Relaxed structures from a DFT study of Ta(NH)I adsorbed on N-terminated ε-TaN(10-11)

They can include metastable forms and reference structures, such as a clean host or a free molecule. Learned potentials proposed many of the starting structures, and made any amorphous part.

A slab (HIN49Ta49), relaxed in rev-vdW-DF2 with the first 56 atoms held:
100
Lattice="10.7408 0 0 0 10.4199 0 0 0 25" pbc="T T F"
N 3.712 1.023 6
N 9.083 3.628 6
N 3.712 6.233 6
N 9.083 8.838 6
Ta 5.541 0 6.553
Ta 0.17 2.605 6.553
Ta 5.541 5.21 6.553
Ta 0.17 7.815 6.553
Ta 2.224 0 6.961
N 7.594 0.559 6.961
Ta 7.594 2.605 6.961
N 2.224 3.164 6.961
Ta 2.224 5.21 6.961
N 7.594 5.769 6.961
Ta 7.594 7.815 6.961
N 2.224 8.374 6.961
Ta 9.648 0 7.369
Ta 4.277 2.605 7.369
Ta 9.648 5.21 7.369
Ta 4.277 7.815 7.369
N 0.735 1.023 7.922
N 6.106 3.628 7.922
N 0.735 6.233 7.922
N 6.106 8.838 7.922
N 5.292 1.023 8.447
N 10.662 3.628 8.447
N 5.292 6.233 8.447
N 10.662 8.838 8.447
Ta 7.12 0 9
Ta 1.75 2.605 9
Ta 7.12 5.21 9
Ta 1.75 7.815 9
Ta 3.803 0 9.408
N 9.174 0.559 9.408
Ta 9.174 2.605 9.408
N 3.803 3.164 9.408
Ta 3.803 5.21 9.408
N 9.174 5.769 9.408
Ta 9.174 7.815 9.408
N 3.803 8.374 9.408
Ta 0.486 0 9.816
Ta 5.857 2.605 9.816
Ta 0.486 5.21 9.816
Ta 5.857 7.815 9.816
N 2.315 1.023 10.369
N 7.685 3.628 10.369
N 2.315 6.233 10.369
N 7.685 8.838 10.369
N 6.872 1.023 10.894
N 1.501 3.628 10.894
N 6.872 6.233 10.894
N 1.501 8.838 10.894
Ta 8.7 0 11.447
Ta 3.33 2.605 11.447
Ta 8.7 5.21 11.447
Ta 3.33 7.815 11.447
N 0.008 0.549 11.842
N 5.391 3.167 11.832
Ta 0.014 2.594 11.853
Ta 5.39 5.205 11.859
N 0.014 5.755 11.863
Ta 0.026 7.791 11.851
N 5.386 8.378 11.86
Ta 5.4 10.415 11.873
Ta 7.439 2.592 12.269
Ta 2.067 5.215 12.269
Ta 7.439 7.814 12.273
Ta 2.06 10.411 12.262
N 3.882 1.018 12.786
N 9.269 3.634 12.79
N 3.902 6.236 12.806
N 9.279 8.823 12.785
N 8.435 0.975 13.341
N 3.034 3.616 13.331
N 8.406 6.205 13.349
N 3.052 8.828 13.348
Ta 4.903 2.641 13.857
Ta 10.351 5.198 13.941
Ta 4.976 7.85 13.939
Ta 10.359 10.402 13.907
N 1.627 0.554 14.334
Ta 1.501 2.572 14.257
N 6.976 3.169 14.291
Ta 6.865 5.218 14.317
N 1.634 5.789 14.328
Ta 1.509 7.805 14.275
N 7.014 8.418 14.335
Ta 6.932 10.41 14.375
Ta 3.704 0.07 14.594
Ta 3.738 5.247 14.61
Ta 9.103 7.84 14.594
Ta 9.115 2.558 14.668
N 0.021 3.541 15.158
N 5.378 6.237 15.153
N 0.013 8.79 15.158
N 5.331 1.076 15.336
N 8.042 1.455 16.123
Ta 6.347 2.544 16.198
H 8.44 0.936 16.911
I 5.468 3.466 18.545

A slab (HIN49Ta49), relaxed in rev-vdW-DF2 with the first 56 atoms held:
100
Lattice="10.7408 0 0 0 10.4199 0 0 0 25" pbc="T T F"
N 3.712 1.023 6
N 9.083 3.628 6
N 3.712 6.233 6
N 9.083 8.838 6
Ta 5.541 0 6.553
Ta 0.17 2.605 6.553
Ta 5.541 5.21 6.553
Ta 0.17 7.815 6.553
Ta 2.224 0 6.961
N 7.594 0.559 6.961
Ta 7.594 2.605 6.961
N 2.224 3.164 6.961
Ta 2.224 5.21 6.961
N 7.594 5.769 6.961
Ta 7.594 7.815 6.961
N 2.224 8.374 6.961
Ta 9.648 0 7.369
Ta 4.277 2.605 7.369
Ta 9.648 5.21 7.369
Ta 4.277 7.815 7.369
N 0.735 1.023 7.922
N 6.106 3.628 7.922
N 0.735 6.233 7.922
N 6.106 8.838 7.922
N 5.292 1.023 8.447
N 10.662 3.628 8.447
N 5.292 6.233 8.447
N 10.662 8.838 8.447
Ta 7.12 0 9
Ta 1.75 2.605 9
Ta 7.12 5.21 9
Ta 1.75 7.815 9
Ta 3.803 0 9.408
N 9.174 0.559 9.408
Ta 9.174 2.605 9.408
N 3.803 3.164 9.408
Ta 3.803 5.21 9.408
N 9.174 5.769 9.408
Ta 9.174 7.815 9.408
N 3.803 8.374 9.408
Ta 0.486 0 9.816
Ta 5.857 2.605 9.816
Ta 0.486 5.21 9.816
Ta 5.857 7.815 9.816
N 2.315 1.023 10.369
N 7.685 3.628 10.369
N 2.315 6.233 10.369
N 7.685 8.838 10.369
N 6.872 1.023 10.894
N 1.501 3.628 10.894
N 6.872 6.233 10.894
N 1.501 8.838 10.894
Ta 8.7 0 11.447
Ta 3.33 2.605 11.447
Ta 8.7 5.21 11.447
Ta 3.33 7.815 11.447
N 0.019 0.574 11.802
Ta 5.386 5.201 11.846
Ta 5.394 10.412 11.848
Ta 0.009 2.607 11.863
N 5.386 3.161 11.86
N 0.011 5.762 11.869
Ta 0.025 7.801 11.866
N 5.379 8.372 11.853
Ta 7.446 2.615 12.278
Ta 2.061 5.209 12.268
Ta 7.436 7.807 12.261
Ta 2.084 10.408 12.256
N 3.924 1.021 12.792
N 9.258 3.632 12.827
N 3.894 6.228 12.789
N 9.275 8.832 12.805
N 8.425 0.982 13.313
N 3.038 3.606 13.343
N 3.025 8.792 13.349
N 8.416 6.208 13.38
Ta 10.39 0.019 13.832
Ta 4.993 2.615 13.95
Ta 10.347 5.184 13.948
Ta 4.952 7.841 13.92
N 1.674 0.581 14.295
Ta 1.497 2.591 14.268
N 6.983 3.226 14.295
Ta 6.84 5.218 14.257
N 1.611 5.82 14.318
Ta 1.454 7.837 14.31
N 6.963 8.396 14.282
Ta 6.959 10.413 14.421
Ta 3.753 0.036 14.6
Ta 3.709 5.258 14.597
Ta 9.078 2.454 14.691
Ta 8.985 7.943 14.651
N 5.352 0.994 15.194
N 10.73 3.532 15.159
N 5.352 6.198 15.155
N 0.007 8.939 15.323
N 8.09 1.133 16.066
Ta 9.467 10.111 16.428
H 7.421 1.47 16.773
I 10.009 9.61 19.002

A slab (HIN49Ta49), relaxed in rev-vdW-DF2 with the first 56 atoms held:
100
Lattice="10.7408 0 0 0 10.4199 0 0 0 25" pbc="T T F"
N 3.712 1.023 6
N 9.083 3.628 6
N 3.712 6.233 6
N 9.083 8.838 6
Ta 5.541 0 6.553
Ta 0.17 2.605 6.553
Ta 5.541 5.21 6.553
Ta 0.17 7.815 6.553
Ta 2.224 0 6.961
N 7.594 0.559 6.961
Ta 7.594 2.605 6.961
N 2.224 3.164 6.961
Ta 2.224 5.21 6.961
N 7.594 5.769 6.961
Ta 7.594 7.815 6.961
N 2.224 8.374 6.961
Ta 9.648 0 7.369
Ta 4.277 2.605 7.369
Ta 9.648 5.21 7.369
Ta 4.277 7.815 7.369
N 0.735 1.023 7.922
N 6.106 3.628 7.922
N 0.735 6.233 7.922
N 6.106 8.838 7.922
N 5.292 1.023 8.447
N 10.662 3.628 8.447
N 5.292 6.233 8.447
N 10.662 8.838 8.447
Ta 7.12 0 9
Ta 1.75 2.605 9
Ta 7.12 5.21 9
Ta 1.75 7.815 9
Ta 3.803 0 9.408
N 9.174 0.559 9.408
Ta 9.174 2.605 9.408
N 3.803 3.164 9.408
Ta 3.803 5.21 9.408
N 9.174 5.769 9.408
Ta 9.174 7.815 9.408
N 3.803 8.374 9.408
Ta 0.486 0 9.816
Ta 5.857 2.605 9.816
Ta 0.486 5.21 9.816
Ta 5.857 7.815 9.816
N 2.315 1.023 10.369
N 7.685 3.628 10.369
N 2.315 6.233 10.369
N 7.685 8.838 10.369
N 6.872 1.023 10.894
N 1.501 3.628 10.894
N 6.872 6.233 10.894
N 1.501 8.838 10.894
Ta 8.7 0 11.447
Ta 3.33 2.605 11.447
Ta 8.7 5.21 11.447
Ta 3.33 7.815 11.447
N 5.379 3.154 11.842
N 0.02 5.772 11.832
N 0.016 0.563 11.86
Ta 0.03 2.6 11.873
Ta 5.385 5.199 11.853
Ta 0.019 7.809 11.859
N 5.384 8.36 11.863
Ta 5.396 10.396 11.851
Ta 2.068 -0.001 12.273
Ta 7.431 2.596 12.262
Ta 2.069 5.197 12.27
Ta 7.437 7.82 12.269
N 3.909 1.008 12.785
N 9.252 3.623 12.786
N 3.899 6.238 12.79
N 9.272 8.84 12.806
N 8.422 1.013 13.348
N 3.065 3.58 13.341
N 8.404 6.221 13.331
N 3.035 8.81 13.348
Ta 10.347 0.035 13.939
Ta 4.989 2.588 13.907
Ta 10.273 5.246 13.856
Ta 4.98 7.803 13.941
N 1.644 0.603 14.334
N 6.998 3.159 14.334
Ta 6.871 5.177 14.257
N 1.606 5.774 14.291
Ta 1.494 7.824 14.317
N 7.005 8.394 14.328
Ta 6.879 10.409 14.275
Ta 1.561 2.595 14.374
Ta 3.733 0.024 14.594
Ta 9.074 2.675 14.594
Ta 9.109 7.851 14.61
Ta 3.744 5.162 14.669
N 5.383 0.975 15.158
N 5.392 6.146 15.157
N 0.007 8.842 15.153
N 10.701 3.68 15.337
N 2.671 4.061 16.123
Ta 0.976 5.149 16.198
H 3.069 3.538 16.907
I 0.097 6.077 18.543

A slab (HIN49Ta49), relaxed in rev-vdW-DF2 with the first 56 atoms held:
100
Lattice="10.7408 0 0 0 10.4199 0 0 0 25" pbc="T T F"
N 3.712 1.023 6
N 9.083 3.628 6
N 3.712 6.233 6
N 9.083 8.838 6
Ta 5.541 0 6.553
Ta 0.17 2.605 6.553
Ta 5.541 5.21 6.553
Ta 0.17 7.815 6.553
Ta 2.224 0 6.961
N 7.594 0.559 6.961
Ta 7.594 2.605 6.961
N 2.224 3.164 6.961
Ta 2.224 5.21 6.961
N 7.594 5.769 6.961
Ta 7.594 7.815 6.961
N 2.224 8.374 6.961
Ta 9.648 0 7.369
Ta 4.277 2.605 7.369
Ta 9.648 5.21 7.369
Ta 4.277 7.815 7.369
N 0.735 1.023 7.922
N 6.106 3.628 7.922
N 0.735 6.233 7.922
N 6.106 8.838 7.922
N 5.292 1.023 8.447
N 10.662 3.628 8.447
N 5.292 6.233 8.447
N 10.662 8.838 8.447
Ta 7.12 0 9
Ta 1.75 2.605 9
Ta 7.12 5.21 9
Ta 1.75 7.815 9
Ta 3.803 0 9.408
N 9.174 0.559 9.408
Ta 9.174 2.605 9.408
N 3.803 3.164 9.408
Ta 3.803 5.21 9.408
N 9.174 5.769 9.408
Ta 9.174 7.815 9.408
N 3.803 8.374 9.408
Ta 0.486 0 9.816
Ta 5.857 2.605 9.816
Ta 0.486 5.21 9.816
Ta 5.857 7.815 9.816
N 2.315 1.023 10.369
N 7.685 3.628 10.369
N 2.315 6.233 10.369
N 7.685 8.838 10.369
N 6.872 1.023 10.894
N 1.501 3.628 10.894
N 6.872 6.233 10.894
N 1.501 8.838 10.894
Ta 8.7 0 11.447
Ta 3.33 2.605 11.447
Ta 8.7 5.21 11.447
Ta 3.33 7.815 11.447
N 0.023 0.575 11.804
Ta 5.388 5.202 11.849
Ta 5.391 10.415 11.848
Ta 0.008 2.607 11.862
N 5.387 3.16 11.861
N 0.006 5.763 11.863
Ta 0.024 7.805 11.867
N 5.382 8.373 11.857
Ta 7.444 2.612 12.281
Ta 2.062 5.207 12.266
Ta 7.438 7.81 12.266
Ta 2.087 10.411 12.252
N 3.92 1.024 12.79
N 9.255 3.633 12.824
N 3.893 6.229 12.79
N 9.273 8.839 12.789
N 8.43 0.982 13.319
N 3.037 3.605 13.34
N 3.029 8.794 13.344
N 8.409 6.196 13.405
Ta 10.398 0.032 13.846
Ta 4.984 2.618 13.949
Ta 10.353 5.186 13.937
Ta 4.951 7.847 13.924
N 1.674 0.592 14.288
Ta 1.494 2.598 14.275
N 6.976 3.22 14.293
Ta 6.822 5.211 14.256
N 1.614 5.812 14.318
Ta 1.459 7.831 14.301
N 6.958 8.416 14.277
Ta 6.92 0.006 14.393
Ta 3.746 0.026 14.593
Ta 3.708 5.255 14.594
Ta 9.083 2.468 14.689
Ta 8.995 7.927 14.655
N 5.343 0.994 15.193
N 10.723 3.554 15.163
N 5.343 6.204 15.161
N 0.037 8.946 15.318
N 8.111 1.14 16.075
Ta 9.408 10.04 16.372
H 7.392 1.439 16.75
I 8.574 7.586 17.558

A slab (HIN49Ta49), relaxed in rev-vdW-DF2 with the first 56 atoms held:
100
Lattice="10.7408 0 0 0 10.4199 0 0 0 25" pbc="T T F"
N 3.712 1.023 6
N 9.083 3.628 6
N 3.712 6.233 6
N 9.083 8.838 6
Ta 5.541 0 6.553
Ta 0.17 2.605 6.553
Ta 5.541 5.21 6.553
Ta 0.17 7.815 6.553
Ta 2.224 0 6.961
N 7.594 0.559 6.961
Ta 7.594 2.605 6.961
N 2.224 3.164 6.961
Ta 2.224 5.21 6.961
N 7.594 5.769 6.961
Ta 7.594 7.815 6.961
N 2.224 8.374 6.961
Ta 9.648 0 7.369
Ta 4.277 2.605 7.369
Ta 9.648 5.21 7.369
Ta 4.277 7.815 7.369
N 0.735 1.023 7.922
N 6.106 3.628 7.922
N 0.735 6.233 7.922
N 6.106 8.838 7.922
N 5.292 1.023 8.447
N 10.662 3.628 8.447
N 5.292 6.233 8.447
N 10.662 8.838 8.447
Ta 7.12 0 9
Ta 1.75 2.605 9
Ta 7.12 5.21 9
Ta 1.75 7.815 9
Ta 3.803 0 9.408
N 9.174 0.559 9.408
Ta 9.174 2.605 9.408
N 3.803 3.164 9.408
Ta 3.803 5.21 9.408
N 9.174 5.769 9.408
Ta 9.174 7.815 9.408
N 3.803 8.374 9.408
Ta 0.486 0 9.816
Ta 5.857 2.605 9.816
Ta 0.486 5.21 9.816
Ta 5.857 7.815 9.816
N 2.315 1.023 10.369
N 7.685 3.628 10.369
N 2.315 6.233 10.369
N 7.685 8.838 10.369
N 6.872 1.023 10.894
N 1.501 3.628 10.894
N 6.872 6.233 10.894
N 1.501 8.838 10.894
Ta 8.7 0 11.447
Ta 3.33 2.605 11.447
Ta 8.7 5.21 11.447
Ta 3.33 7.815 11.447
N 5.373 3.154 11.847
N 0.02 5.779 11.809
N 0.017 0.555 11.855
Ta 0.027 2.595 11.87
Ta 5.385 5.2 11.856
Ta 0.013 7.819 11.861
N 5.392 8.36 11.866
Ta 5.395 10.397 11.851
Ta 2.074 0 12.268
Ta 7.427 2.59 12.264
Ta 2.078 5.192 12.268
Ta 7.449 7.82 12.284
N 3.91 1.015 12.789
N 9.243 3.617 12.771
N 3.898 6.239 12.794
N 9.262 8.844 12.815
N 3.047 8.812 13.342
N 8.422 1.013 13.354
N 3.051 3.58 13.388
N 8.414 6.206 13.362
Ta 10.286 5.223 13.801
Ta 10.352 0.031 13.928
Ta 4.987 2.593 13.921
Ta 4.993 7.806 13.942
N 1.648 0.603 14.316
Ta 1.487 2.588 14.309
N 7.001 3.154 14.338
Ta 6.847 5.168 14.251
N 1.595 5.774 14.251
Ta 1.491 7.818 14.293
N 7.012 8.405 14.326
Ta 6.873 10.413 14.278
Ta 3.735 0.015 14.59
Ta 9.095 2.682 14.59
Ta 3.714 5.186 14.729
Ta 9.144 7.817 14.665
N 0.034 8.863 15.13
N 5.378 0.971 15.164
N 5.388 6.158 15.162
N 0.005 3.717 15.34
Ta 0.841 5.382 16.159
N 2.692 4.639 16.424
H 3.073 4.23 17.282
I 9.475 6.677 17.497
